Relaxed structures from a DFT study of these cases:
- a 2-atom Sb cluster on Si(111), with one H on each top Si atom
- a single Sb adatom on Si(111), with one H on each top Si atom
- a 3-atom Sb cluster on Si(111), with one H on each top Si atom
- a 4-atom Sb cluster on Si(111), with one H on each top Si atom
- a 5-atom Sb cluster on Si(111), with one H on each top Si atom
- a 6-atom Sb cluster on Si(111), with one H on each top Si atom

They can include metastable forms and reference structures, such as a clean host or a free molecule. Learned potentials proposed many of the starting structures, and made any amorphous part.

A slab (H18SbSi54, net moment 3 μB), relaxed in r2SCAN+rVV10 with the first 27 atoms held:
73
Lattice="11.531 0 0 -5.7655 9.9861 0 0 0 28.5" pbc="T T F"
H 1.922 1.11 2
H 5.766 1.11 2
H 9.609 1.11 2
H 0 4.438 2
H 3.844 4.438 2
H 7.687 4.438 2
H -1.922 7.767 2
H 1.922 7.767 2
H 5.766 7.767 2
Si 1.922 1.11 3.496
Si 5.766 1.11 3.496
Si 9.609 1.11 3.496
Si 0 4.438 3.496
Si 3.844 4.438 3.496
Si 7.687 4.438 3.496
Si -1.922 7.767 3.496
Si 1.922 7.767 3.496
Si 5.766 7.767 3.496
Si 0 0 4.28
Si 3.844 0 4.28
Si 7.687 0 4.28
Si -1.922 3.329 4.28
Si 1.922 3.329 4.28
Si 5.766 3.329 4.28
Si -3.844 6.657 4.28
Si 0 6.657 4.28
Si 3.844 6.657 4.28
Si -0.001 0.001 6.629
Si 3.844 0.001 6.629
Si 7.687 0.001 6.629
Si -1.922 3.329 6.629
Si 1.922 3.33 6.63
Si 5.765 3.329 6.629
Si -3.844 6.66 6.626
Si 0.001 6.658 6.629
Si 3.843 6.658 6.629
Si 0 2.22 7.415
Si 3.843 2.22 7.415
Si 7.687 2.22 7.415
Si -1.924 5.55 7.409
Si 1.921 5.548 7.417
Si 5.766 5.55 7.41
Si -3.844 8.878 7.413
Si 0 8.878 7.415
Si 3.843 8.878 7.415
Si -0.001 2.22 9.767
Si 3.843 2.22 9.768
Si 7.686 2.22 9.767
Si 1.921 5.55 9.771
Si -1.927 5.552 9.758
Si 5.768 5.552 9.759
Si -3.845 8.878 9.764
Si -0.001 8.878 9.767
Si 3.843 8.878 9.767
Si 1.921 1.111 10.527
Si 5.764 1.111 10.528
Si 9.608 1.111 10.528
Si -0.008 4.442 10.518
Si 3.849 4.442 10.52
Si 7.686 4.441 10.523
Si -1.923 7.769 10.525
Si 1.921 7.769 10.529
Si 5.765 7.769 10.525
H 1.921 1.1 12.023
H 5.763 1.113 12.024
H 9.61 1.113 12.024
H -0.022 4.444 12.017
H 3.864 4.444 12.018
H 7.687 4.445 12.019
H -1.924 7.764 12.021
H 1.921 7.773 12.025
H 5.766 7.765 12.021
Sb 1.896 3.53 14.294

A slab (H18SbSi54, net moment 3 μB), relaxed in r2SCAN+rVV10 with the first 27 atoms held:
73
Lattice="11.531 0 0 -5.7655 9.9861 0 0 0 28.5" pbc="T T F"
H 1.922 1.11 2
H 5.766 1.11 2
H 9.609 1.11 2
H 0 4.438 2
H 3.844 4.438 2
H 7.687 4.438 2
H -1.922 7.767 2
H 1.922 7.767 2
H 5.766 7.767 2
Si 1.922 1.11 3.496
Si 5.766 1.11 3.496
Si 9.609 1.11 3.496
Si 0 4.438 3.496
Si 3.844 4.438 3.496
Si 7.687 4.438 3.496
Si -1.922 7.767 3.496
Si 1.922 7.767 3.496
Si 5.766 7.767 3.496
Si 0 0 4.28
Si 3.844 0 4.28
Si 7.687 0 4.28
Si -1.922 3.329 4.28
Si 1.922 3.329 4.28
Si 5.766 3.329 4.28
Si -3.844 6.657 4.28
Si 0 6.657 4.28
Si 3.844 6.657 4.28
Si -0.001 -0.001 6.629
Si 3.844 -0.001 6.629
Si 7.687 0 6.63
Si -1.923 3.329 6.629
Si 1.922 3.329 6.625
Si 5.766 3.329 6.629
Si -3.844 6.657 6.629
Si -0.001 6.658 6.629
Si 3.844 6.658 6.629
Si 0 2.22 7.408
Si 3.842 2.22 7.408
Si 7.687 2.219 7.417
Si -1.923 5.548 7.415
Si 1.921 5.547 7.409
Si 5.765 5.548 7.415
Si -3.844 8.877 7.415
Si 0 8.877 7.417
Si 3.843 8.877 7.417
Si 0.002 2.221 9.757
Si 3.84 2.221 9.757
Si 7.687 2.22 9.77
Si -1.923 5.548 9.767
Si 1.921 5.545 9.757
Si 5.765 5.548 9.767
Si -3.845 8.877 9.766
Si -0.001 8.877 9.77
Si 3.843 8.877 9.77
Si 1.921 1.111 10.522
Si 5.759 1.113 10.521
Si 9.614 1.113 10.521
Si 0 4.438 10.522
Si 3.842 4.438 10.522
Si 7.686 4.439 10.528
Si -1.923 7.767 10.528
Si 1.921 7.761 10.521
Si 5.765 7.767 10.528
H 1.921 1.116 12.018
H 5.742 1.123 12.018
H 9.63 1.123 12.018
H 0.004 4.436 12.018
H 3.837 4.436 12.018
H 7.686 4.439 12.024
H 1.921 7.742 12.018
H -1.923 7.768 12.024
H 5.764 7.768 12.024
Sb 1.922 9.985 14.278

A slab (H18SbSi54, net moment 1 μB), relaxed in r2SCAN+rVV10 with the first 27 atoms held:
73
Lattice="11.531 0 0 -5.7655 9.9861 0 0 0 28.5" pbc="T T F"
H 1.922 1.11 2
H 5.766 1.11 2
H 9.609 1.11 2
H 0 4.438 2
H 3.844 4.438 2
H 7.687 4.438 2
H -1.922 7.767 2
H 1.922 7.767 2
H 5.766 7.767 2
Si 1.922 1.11 3.496
Si 5.766 1.11 3.496
Si 9.609 1.11 3.496
Si 0 4.438 3.496
Si 3.844 4.438 3.496
Si 7.687 4.438 3.496
Si -1.922 7.767 3.496
Si 1.922 7.767 3.496
Si 5.766 7.767 3.496
Si 0 0 4.28
Si 3.844 0 4.28
Si 7.687 0 4.28
Si -1.922 3.329 4.28
Si 1.922 3.329 4.28
Si 5.766 3.329 4.28
Si -3.844 6.657 4.28
Si 0 6.657 4.28
Si 3.844 6.657 4.28
Si 0 0 6.63
Si 3.843 0.001 6.629
Si 7.688 0.001 6.63
Si -1.922 3.329 6.629
Si 1.921 3.329 6.629
Si 5.765 3.329 6.63
Si -3.845 6.658 6.631
Si 0 6.656 6.627
Si 3.844 6.658 6.63
Si -0.001 2.219 7.41
Si 3.843 2.22 7.412
Si 7.687 2.22 7.412
Si -1.922 5.548 7.408
Si 1.921 5.548 7.409
Si 5.765 5.548 7.414
Si -3.844 8.877 7.412
Si -0.001 8.874 7.403
Si 3.843 8.877 7.412
Si -0.001 2.219 9.763
Si 3.846 2.22 9.766
Si 7.684 2.22 9.767
Si -1.923 5.547 9.76
Si 1.921 5.547 9.76
Si 5.765 5.548 9.769
Si -3.844 8.877 9.766
Si 0 8.878 9.752
Si 3.842 8.877 9.766
Si 1.922 1.111 10.522
Si 5.764 1.101 10.532
Si 9.607 1.111 10.523
Si -0.001 4.439 10.518
Si 3.842 4.439 10.524
Si 7.687 4.44 10.524
Si -1.92 7.767 10.517
Si 1.918 7.767 10.517
Si 5.764 7.769 10.523
H 1.921 1.112 12.019
H 9.609 1.112 12.019
H -0.001 4.44 12.014
H 3.828 4.45 12.02
H 7.701 4.45 12.02
H -1.913 7.768 12.013
H 1.911 7.768 12.014
H 5.765 7.77 12.019
Sb 5.762 1.022 13.105
H 5.753 2.739 13.15

A slab (H18SbSi54, net moment 3 μB), relaxed in PBEsol with the first 27 atoms held:
73
Lattice="11.531 0 0 -5.7655 9.9861 0 0 0 28.5" pbc="T T F"
H 1.922 1.11 2
H 5.766 1.11 2
H 9.609 1.11 2
H 0 4.438 2
H 3.844 4.438 2
H 7.687 4.438 2
H -1.922 7.767 2
H 1.922 7.767 2
H 5.766 7.767 2
Si 1.922 1.11 3.496
Si 5.766 1.11 3.496
Si 9.609 1.11 3.496
Si 0 4.438 3.496
Si 3.844 4.438 3.496
Si 7.687 4.438 3.496
Si -1.922 7.767 3.496
Si 1.922 7.767 3.496
Si 5.766 7.767 3.496
Si 0 0 4.28
Si 3.844 0 4.28
Si 7.687 0 4.28
Si -1.922 3.329 4.28
Si 1.922 3.329 4.28
Si 5.766 3.329 4.28
Si -3.844 6.657 4.28
Si 0 6.657 4.28
Si 3.844 6.657 4.28
Si 0 -0.001 6.626
Si 3.844 -0.001 6.626
Si 7.687 0 6.627
Si -1.923 3.329 6.626
Si 1.922 3.329 6.622
Si 5.767 3.329 6.626
Si -3.844 6.657 6.626
Si -0.001 6.658 6.626
Si 3.844 6.658 6.626
Si 0 2.22 7.403
Si 3.843 2.22 7.403
Si 7.687 2.219 7.411
Si -1.922 5.548 7.408
Si 1.922 5.547 7.403
Si 5.766 5.548 7.408
Si -3.844 8.876 7.408
Si 0.001 8.877 7.411
Si 3.843 8.877 7.411
Si 0.003 2.221 9.749
Si 3.84 2.221 9.749
Si 1.922 5.544 9.749
Si 7.687 2.22 9.76
Si -1.922 5.548 9.756
Si 5.766 5.548 9.757
Si -3.844 8.877 9.756
Si 0 8.876 9.76
Si 3.844 8.877 9.76
Si 1.922 1.11 10.51
Si 5.76 1.113 10.509
Si 9.614 1.113 10.508
Si 0 4.438 10.51
Si 3.843 4.438 10.51
Si 7.687 4.439 10.515
Si -1.923 7.767 10.515
Si 1.922 7.761 10.509
Si 5.766 7.767 10.515
H 1.922 1.114 12.017
H 5.755 1.116 12.021
H 9.62 1.116 12.021
H 0.003 4.436 12.017
H 3.84 4.436 12.017
H 7.687 4.439 12.022
H -1.923 7.767 12.022
H 1.922 7.755 12.022
H 5.766 7.767 12.022
Sb 7.687 0 13.82

A slab (H18SbSi54, net moment 3 μB), relaxed in rev-vdW-DF2 with the first 27 atoms held:
73
Lattice="11.531 0 0 -5.7655 9.9861 0 0 0 28.5" pbc="T T F"
H 1.922 1.11 2
H 5.766 1.11 2
H 9.609 1.11 2
H 0 4.438 2
H 3.844 4.438 2
H 7.687 4.438 2
H -1.922 7.767 2
H 1.922 7.767 2
H 5.766 7.767 2
Si 1.922 1.11 3.496
Si 5.766 1.11 3.496
Si 9.609 1.11 3.496
Si 0 4.438 3.496
Si 3.844 4.438 3.496
Si 7.687 4.438 3.496
Si -1.922 7.767 3.496
Si 1.922 7.767 3.496
Si 5.766 7.767 3.496
Si 0 0 4.28
Si 3.844 0 4.28
Si 7.687 0 4.28
Si -1.922 3.329 4.28
Si 1.922 3.329 4.28
Si 5.766 3.329 4.28
Si -3.844 6.657 4.28
Si 0 6.657 4.28
Si 3.844 6.657 4.28
Si -0.001 -0.001 6.637
Si 3.844 -0.001 6.637
Si 7.687 0 6.638
Si -1.923 3.329 6.637
Si 1.922 3.329 6.633
Si 5.766 3.329 6.637
Si -3.844 6.657 6.637
Si -0.001 6.658 6.637
Si 3.844 6.658 6.637
Si 0 2.22 7.425
Si 3.842 2.22 7.425
Si 7.687 2.219 7.433
Si -1.923 5.548 7.431
Si 1.921 5.547 7.425
Si 5.765 5.548 7.431
Si -3.844 8.877 7.431
Si 0 8.877 7.433
Si 3.843 8.877 7.433
Si 0.002 2.221 9.781
Si 3.84 2.221 9.781
Si 7.687 2.22 9.793
Si -1.923 5.548 9.79
Si 1.921 5.545 9.781
Si 5.765 5.548 9.79
Si -3.845 8.877 9.79
Si -0.001 8.877 9.794
Si 3.843 8.877 9.793
Si 1.921 1.111 10.554
Si 5.759 1.113 10.552
Si 9.614 1.113 10.552
Si 0 4.438 10.554
Si 3.842 4.438 10.554
Si 7.686 4.439 10.56
Si -1.923 7.767 10.56
Si 1.921 7.761 10.552
Si 5.765 7.767 10.56
H 1.921 1.116 12.06
H 5.742 1.123 12.06
H 9.63 1.123 12.06
H 0.004 4.436 12.06
H 3.837 4.436 12.06
H 7.686 4.439 12.066
H 1.921 7.742 12.06
H -1.923 7.768 12.066
H 5.764 7.768 12.066
Sb 1.922 9.985 14.32

A slab (H18Sb2Si54), relaxed in r2SCAN+rVV10 with the first 27 atoms held:
74
Lattice="11.531 0 0 -5.7655 9.9861 0 0 0 28.5" pbc="T T F"
H 1.922 1.11 2
H 5.766 1.11 2
H 9.609 1.11 2
H 0 4.438 2
H 3.844 4.438 2
H 7.687 4.438 2
H -1.922 7.767 2
H 1.922 7.767 2
H 5.766 7.767 2
Si 1.922 1.11 3.496
Si 5.766 1.11 3.496
Si 9.609 1.11 3.496
Si 0 4.438 3.496
Si 3.844 4.438 3.496
Si 7.687 4.438 3.496
Si -1.922 7.767 3.496
Si 1.922 7.767 3.496
Si 5.766 7.767 3.496
Si 0 0 4.28
Si 3.844 0 4.28
Si 7.687 0 4.28
Si -1.922 3.329 4.28
Si 1.922 3.329 4.28
Si 5.766 3.329 4.28
Si -3.844 6.657 4.28
Si 0 6.657 4.28
Si 3.844 6.657 4.28
Si 3.842 -0.001 6.631
Si 7.686 0.001 6.633
Si 11.53 -0.001 6.631
Si 1.92 3.331 6.628
Si 5.767 3.327 6.633
Si 9.605 3.327 6.633
Si -0.001 6.656 6.631
Si 3.843 6.656 6.631
Si 7.686 6.657 6.631
Si -0.001 2.221 7.41
Si 3.84 2.221 7.408
Si 7.685 2.217 7.43
Si -1.924 5.548 7.415
Si 1.92 5.548 7.419
Si 5.764 5.548 7.415
Si -3.846 8.877 7.416
Si -0.002 8.875 7.413
Si 3.841 8.875 7.413
Si 0 2.221 9.761
Si 3.837 2.222 9.758
Si 7.684 2.217 9.792
Si -1.925 5.548 9.768
Si 1.919 5.549 9.775
Si 5.762 5.548 9.768
Si -3.847 8.877 9.77
Si -0.004 8.875 9.766
Si 3.842 8.875 9.766
Si 1.918 1.112 10.525
Si 5.748 1.107 10.523
Si 9.618 1.106 10.526
Si -0.006 4.438 10.53
Si 3.842 4.437 10.53
Si 7.684 4.444 10.532
Si -1.926 7.767 10.529
Si 1.918 7.771 10.53
Si 5.762 7.767 10.529
H 1.92 1.118 12.021
H 5.706 1.099 12.017
H 9.654 1.096 12.021
H -0.013 4.432 12.026
H 3.849 4.428 12.027
H 7.684 4.466 12.03
H -1.924 7.767 12.025
H 1.918 7.775 12.027
H 5.758 7.768 12.025
Sb 7.629 0.789 14.495
Sb 7.715 3.203 15.05

A slab (H18Sb2Si54), relaxed in r2SCAN+rVV10 with the first 27 atoms held:
74
Lattice="11.531 0 0 -5.7655 9.9861 0 0 0 28.5" pbc="T T F"
H 1.922 1.11 2
H 5.766 1.11 2
H 9.609 1.11 2
H 0 4.438 2
H 3.844 4.438 2
H 7.687 4.438 2
H -1.922 7.767 2
H 1.922 7.767 2
H 5.766 7.767 2
Si 1.922 1.11 3.496
Si 5.766 1.11 3.496
Si 9.609 1.11 3.496
Si 0 4.438 3.496
Si 3.844 4.438 3.496
Si 7.687 4.438 3.496
Si -1.922 7.767 3.496
Si 1.922 7.767 3.496
Si 5.766 7.767 3.496
Si 0 0 4.28
Si 3.844 0 4.28
Si 7.687 0 4.28
Si -1.922 3.329 4.28
Si 1.922 3.329 4.28
Si 5.766 3.329 4.28
Si -3.844 6.657 4.28
Si 0 6.657 4.28
Si 3.844 6.657 4.28
Si -0.001 0 6.629
Si 3.844 0.003 6.631
Si 7.687 0 6.63
Si -1.922 3.329 6.629
Si 1.923 3.328 6.631
Si 5.763 3.328 6.631
Si -3.842 6.657 6.627
Si -0.001 6.657 6.629
Si 3.843 6.658 6.629
Si -0.001 2.22 7.409
Si 3.842 2.22 7.422
Si 7.687 2.22 7.409
Si -1.922 5.548 7.413
Si 1.92 5.549 7.409
Si 5.766 5.549 7.406
Si -3.844 8.875 7.406
Si -0.001 8.876 7.409
Si 3.843 8.877 7.411
Si -0.002 2.22 9.761
Si 3.842 2.221 9.781
Si 7.688 2.22 9.761
Si -1.922 5.548 9.767
Si 1.92 5.55 9.76
Si 5.768 5.55 9.756
Si -3.844 8.873 9.756
Si -0.001 8.876 9.761
Si 3.843 8.877 9.764
Si 1.914 1.103 10.515
Si 5.77 1.107 10.519
Si 9.608 1.111 10.52
Si 0.001 4.438 10.521
Si 3.845 4.449 10.516
Si 7.685 4.438 10.521
Si -1.923 7.769 10.52
Si 1.92 7.768 10.52
Si 5.766 7.767 10.517
H 1.893 1.08 12.011
H 5.788 1.097 12.017
H 9.608 1.113 12.016
H 0.005 4.436 12.018
H 7.679 4.437 12.017
H 3.853 4.48 12.011
H -1.925 7.775 12.016
H 1.919 7.766 12.016
H 5.77 7.765 12.013
Sb 2.724 2.845 14.489
Sb 4.868 1.701 14.989

A slab (H18Sb2Si54), relaxed in r2SCAN+rVV10 with the first 27 atoms held:
74
Lattice="11.531 0 0 -5.7655 9.9861 0 0 0 28.5" pbc="T T F"
H 1.922 1.11 2
H 5.766 1.11 2
H 9.609 1.11 2
H 0 4.438 2
H 3.844 4.438 2
H 7.687 4.438 2
H -1.922 7.767 2
H 1.922 7.767 2
H 5.766 7.767 2
Si 1.922 1.11 3.496
Si 5.766 1.11 3.496
Si 9.609 1.11 3.496
Si 0 4.438 3.496
Si 3.844 4.438 3.496
Si 7.687 4.438 3.496
Si -1.922 7.767 3.496
Si 1.922 7.767 3.496
Si 5.766 7.767 3.496
Si 0 0 4.28
Si 3.844 0 4.28
Si 7.687 0 4.28
Si -1.922 3.329 4.28
Si 1.922 3.329 4.28
Si 5.766 3.329 4.28
Si -3.844 6.657 4.28
Si 0 6.657 4.28
Si 3.844 6.657 4.28
Si 0 0.001 6.629
Si 3.845 -0.001 6.631
Si 7.686 -0.001 6.63
Si -1.921 3.328 6.628
Si 1.921 3.329 6.629
Si 5.765 3.329 6.629
Si -3.844 6.657 6.629
Si 0 6.659 6.63
Si 3.844 6.657 6.629
Si 0 2.219 7.413
Si 3.842 2.22 7.408
Si 7.688 2.22 7.408
Si -1.922 5.546 7.407
Si 1.921 5.548 7.409
Si 5.765 5.548 7.411
Si -3.844 8.877 7.41
Si 0 8.877 7.419
Si 3.844 8.877 7.41
Si 0 2.219 9.767
Si 3.84 2.221 9.76
Si 7.689 2.221 9.759
Si -1.922 5.544 9.757
Si 1.921 5.547 9.761
Si 5.765 5.548 9.764
Si -3.845 8.877 9.761
Si 0 8.877 9.776
Si 3.844 8.877 9.762
Si 1.923 1.109 10.523
Si 5.764 1.118 10.514
Si 9.608 1.109 10.521
Si -0.001 4.439 10.52
Si 3.842 4.439 10.519
Si 7.687 4.439 10.519
Si -1.927 7.761 10.514
Si 1.926 7.765 10.521
Si 5.765 7.768 10.521
H 1.927 1.108 12.019
H 5.764 1.142 12.011
H 9.603 1.108 12.017
H -0.003 4.445 12.016
H 3.841 4.437 12.015
H 7.691 4.438 12.015
H -1.94 7.746 12.01
H 1.94 7.755 12.016
H 5.766 7.769 12.016
Sb -0.313 9.07 14.396
Sb -2.284 9.178 15.898

A slab (H18Sb2Si54), relaxed in r2SCAN+rVV10 with the first 27 atoms held:
74
Lattice="11.531 0 0 -5.7655 9.9861 0 0 0 28.5" pbc="T T F"
H 1.922 1.11 2
H 5.766 1.11 2
H 9.609 1.11 2
H 0 4.438 2
H 3.844 4.438 2
H 7.687 4.438 2
H -1.922 7.767 2
H 1.922 7.767 2
H 5.766 7.767 2
Si 1.922 1.11 3.496
Si 5.766 1.11 3.496
Si 9.609 1.11 3.496
Si 0 4.438 3.496
Si 3.844 4.438 3.496
Si 7.687 4.438 3.496
Si -1.922 7.767 3.496
Si 1.922 7.767 3.496
Si 5.766 7.767 3.496
Si 0 0 4.28
Si 3.844 0 4.28
Si 7.687 0 4.28
Si -1.922 3.329 4.28
Si 1.922 3.329 4.28
Si 5.766 3.329 4.28
Si -3.844 6.657 4.28
Si 0 6.657 4.28
Si 3.844 6.657 4.28
Si 0 0.001 6.629
Si 3.845 0 6.627
Si 7.687 0.001 6.629
Si -1.922 3.329 6.63
Si 1.922 3.329 6.63
Si 5.766 3.329 6.629
Si -3.843 6.657 6.629
Si 0 6.657 6.63
Si 3.844 6.657 6.63
Si 0 2.22 7.413
Si 3.844 2.219 7.409
Si 7.688 2.22 7.414
Si -1.922 5.548 7.414
Si 1.922 5.548 7.415
Si 5.766 5.548 7.413
Si -3.842 8.878 7.407
Si 0 8.877 7.412
Si 3.843 8.877 7.41
Si 0 2.219 9.766
Si 3.845 2.216 9.76
Si 7.688 2.22 9.767
Si -1.922 5.548 9.767
Si 1.923 5.548 9.768
Si 5.767 5.549 9.766
Si -3.84 8.879 9.757
Si 0 8.877 9.764
Si 3.843 8.878 9.761
Si 1.923 1.109 10.521
Si 5.766 1.109 10.523
Si 9.61 1.109 10.524
Si 0 4.439 10.526
Si 3.845 4.434 10.518
Si 7.687 4.44 10.527
Si -1.922 7.768 10.523
Si 1.922 7.769 10.522
Si 5.768 7.772 10.511
H 1.925 1.105 12.018
H 5.763 1.109 12.019
H 9.611 1.105 12.021
H 0.001 4.438 12.022
H 3.847 4.421 12.016
H 7.686 4.441 12.024
H -1.927 7.77 12.019
H 1.919 7.776 12.018
H 5.774 7.782 12.007
Sb 4.105 6.53 14.521
Sb 6.138 7.116 15.814

A slab (H18Sb2Si54), relaxed in r2SCAN+rVV10 with the first 27 atoms held:
74
Lattice="11.531 0 0 -5.7655 9.9861 0 0 0 28.5" pbc="T T F"
H 1.922 1.11 2
H 5.766 1.11 2
H 9.609 1.11 2
H 0 4.438 2
H 3.844 4.438 2
H 7.687 4.438 2
H -1.922 7.767 2
H 1.922 7.767 2
H 5.766 7.767 2
Si 1.922 1.11 3.496
Si 5.766 1.11 3.496
Si 9.609 1.11 3.496
Si 0 4.438 3.496
Si 3.844 4.438 3.496
Si 7.687 4.438 3.496
Si -1.922 7.767 3.496
Si 1.922 7.767 3.496
Si 5.766 7.767 3.496
Si 0 0 4.28
Si 3.844 0 4.28
Si 7.687 0 4.28
Si -1.922 3.329 4.28
Si 1.922 3.329 4.28
Si 5.766 3.329 4.28
Si -3.844 6.657 4.28
Si 0 6.657 4.28
Si 3.844 6.657 4.28
Si 0.011 0.007 6.623
Si 3.844 0.002 6.629
Si 7.686 -0.001 6.623
Si -1.921 3.328 6.632
Si 1.911 3.333 6.64
Si 5.762 3.326 6.626
Si 3.843 6.643 6.621
Si -3.842 6.657 6.63
Si 0.002 6.66 6.633
Si -0.008 2.217 7.442
Si 3.836 2.223 7.412
Si 7.684 2.219 7.406
Si -1.92 5.548 7.417
Si 5.768 5.543 7.41
Si 1.92 5.555 7.437
Si -3.84 8.877 7.417
Si 0 8.88 7.418
Si 3.854 8.87 7.356
Si 3.86 8.87 9.682
Si -0.019 2.212 9.811
Si 3.83 2.227 9.762
Si 7.685 2.213 9.753
Si -1.918 5.55 9.77
Si 5.77 5.541 9.759
Si 1.925 5.573 9.803
Si -3.836 8.877 9.771
Si 0.01 8.888 9.774
Si 1.918 1.107 10.541
Si 5.755 1.125 10.522
Si 9.577 1.062 10.525
Si -0.001 4.446 10.549
Si 3.847 4.444 10.534
Si 7.693 4.431 10.524
Si -1.911 7.769 10.533
Si 1.956 7.819 10.53
Si 5.763 7.764 10.502
H 1.947 1.102 12.036
H 5.756 1.145 12.019
H 3.867 4.432 12.03
H 7.686 4.429 12.02
H -0.017 4.46 12.046
H -1.917 7.767 12.029
H 5.723 7.764 11.998
Sb 9.26 0.76 13.092
Sb 2.293 8.134 13.099
H 10.817 0.053 13.231
H 0.733 8.825 13.267

A slab (H18Sb2Si54), relaxed in PBEsol with the first 27 atoms held:
74
Lattice="11.531 0 0 -5.7655 9.9861 0 0 0 28.5" pbc="T T F"
H 1.922 1.11 2
H 5.766 1.11 2
H 9.609 1.11 2
H 0 4.438 2
H 3.844 4.438 2
H 7.687 4.438 2
H -1.922 7.767 2
H 1.922 7.767 2
H 5.766 7.767 2
Si 1.922 1.11 3.496
Si 5.766 1.11 3.496
Si 9.609 1.11 3.496
Si 0 4.438 3.496
Si 3.844 4.438 3.496
Si 7.687 4.438 3.496
Si -1.922 7.767 3.496
Si 1.922 7.767 3.496
Si 5.766 7.767 3.496
Si 0 0 4.28
Si 3.844 0 4.28
Si 7.687 0 4.28
Si -1.922 3.329 4.28
Si 1.922 3.329 4.28
Si 5.766 3.329 4.28
Si -3.844 6.657 4.28
Si 0 6.657 4.28
Si 3.844 6.657 4.28
Si -0.001 0 6.625
Si 3.843 0.003 6.626
Si 7.687 0 6.625
Si -1.923 3.329 6.625
Si 1.922 3.328 6.626
Si 5.763 3.328 6.626
Si -3.843 6.657 6.624
Si -0.001 6.658 6.625
Si 3.843 6.658 6.625
Si -0.001 2.22 7.406
Si 3.842 2.22 7.419
Si 7.687 2.22 7.407
Si -1.922 5.548 7.41
Si 1.92 5.548 7.406
Si 5.766 5.548 7.405
Si -3.844 8.876 7.405
Si -0.001 8.877 7.407
Si 3.843 8.877 7.408
Si -0.002 2.22 9.753
Si 3.842 2.22 9.771
Si 7.686 2.22 9.754
Si -1.922 5.548 9.759
Si 1.92 5.55 9.753
Si 5.766 5.549 9.751
Si -3.845 8.875 9.751
Si -0.002 8.877 9.754
Si 3.843 8.877 9.756
Si 1.915 1.105 10.512
Si 5.769 1.108 10.516
Si 9.607 1.111 10.512
Si 0.001 4.438 10.514
Si 3.843 4.447 10.513
Si 7.685 4.439 10.514
Si -1.923 7.768 10.514
Si 1.92 7.768 10.512
Si 5.765 7.767 10.512
H 1.901 1.096 12.022
H 5.778 1.103 12.027
H 9.608 1.112 12.02
H 0.007 4.435 12.022
H 7.68 4.438 12.021
H 3.843 4.463 12.022
H -1.926 7.773 12.021
H 1.919 7.766 12.019
H 5.768 7.766 12.019
Sb 2.799 2.797 14.366
Sb 4.941 1.65 14.881

A slab (H18Sb2Si54), relaxed in rev-vdW-DF2 with the first 27 atoms held:
74
Lattice="11.531 0 0 -5.7655 9.9861 0 0 0 28.5" pbc="T T F"
H 1.922 1.11 2
H 5.766 1.11 2
H 9.609 1.11 2
H 0 4.438 2
H 3.844 4.438 2
H 7.687 4.438 2
H -1.922 7.767 2
H 1.922 7.767 2
H 5.766 7.767 2
Si 1.922 1.11 3.496
Si 5.766 1.11 3.496
Si 9.609 1.11 3.496
Si 0 4.438 3.496
Si 3.844 4.438 3.496
Si 7.687 4.438 3.496
Si -1.922 7.767 3.496
Si 1.922 7.767 3.496
Si 5.766 7.767 3.496
Si 0 0 4.28
Si 3.844 0 4.28
Si 7.687 0 4.28
Si -1.922 3.329 4.28
Si 1.922 3.329 4.28
Si 5.766 3.329 4.28
Si -3.844 6.657 4.28
Si 0 6.657 4.28
Si 3.844 6.657 4.28
Si 0 0 6.636
Si 3.844 0.002 6.637
Si 7.687 0 6.636
Si -1.922 3.33 6.636
Si 1.923 3.328 6.638
Si 5.764 3.328 6.637
Si -3.842 6.656 6.634
Si -0.001 6.657 6.635
Si 3.844 6.658 6.636
Si -0.001 2.22 7.428
Si 3.843 2.22 7.439
Si 7.688 2.22 7.428
Si -1.921 5.548 7.432
Si 1.921 5.548 7.428
Si 5.767 5.548 7.426
Si -3.843 8.875 7.425
Si 0 8.876 7.428
Si 3.844 8.877 7.431
Si -0.001 2.219 9.785
Si 3.843 2.22 9.803
Si 7.689 2.22 9.785
Si -1.921 5.547 9.792
Si 1.921 5.549 9.785
Si 5.769 5.55 9.782
Si -3.843 8.872 9.781
Si 0 8.875 9.785
Si 3.844 8.876 9.789
Si 1.916 1.102 10.549
Si 3.846 4.448 10.55
Si 5.771 1.106 10.552
Si 9.609 1.11 10.556
Si 0.002 4.437 10.557
Si 7.686 4.437 10.557
Si -1.921 7.768 10.557
Si 1.921 7.767 10.556
Si 5.767 7.766 10.555
H 1.897 1.085 12.056
H 5.788 1.097 12.06
H 9.61 1.113 12.063
H 0.005 4.436 12.064
H 7.681 4.436 12.064
H 3.85 4.474 12.056
H -1.923 7.774 12.064
H 1.919 7.765 12.063
H 5.771 7.764 12.061
Sb 2.741 2.836 14.528
Sb 4.907 1.673 15.008
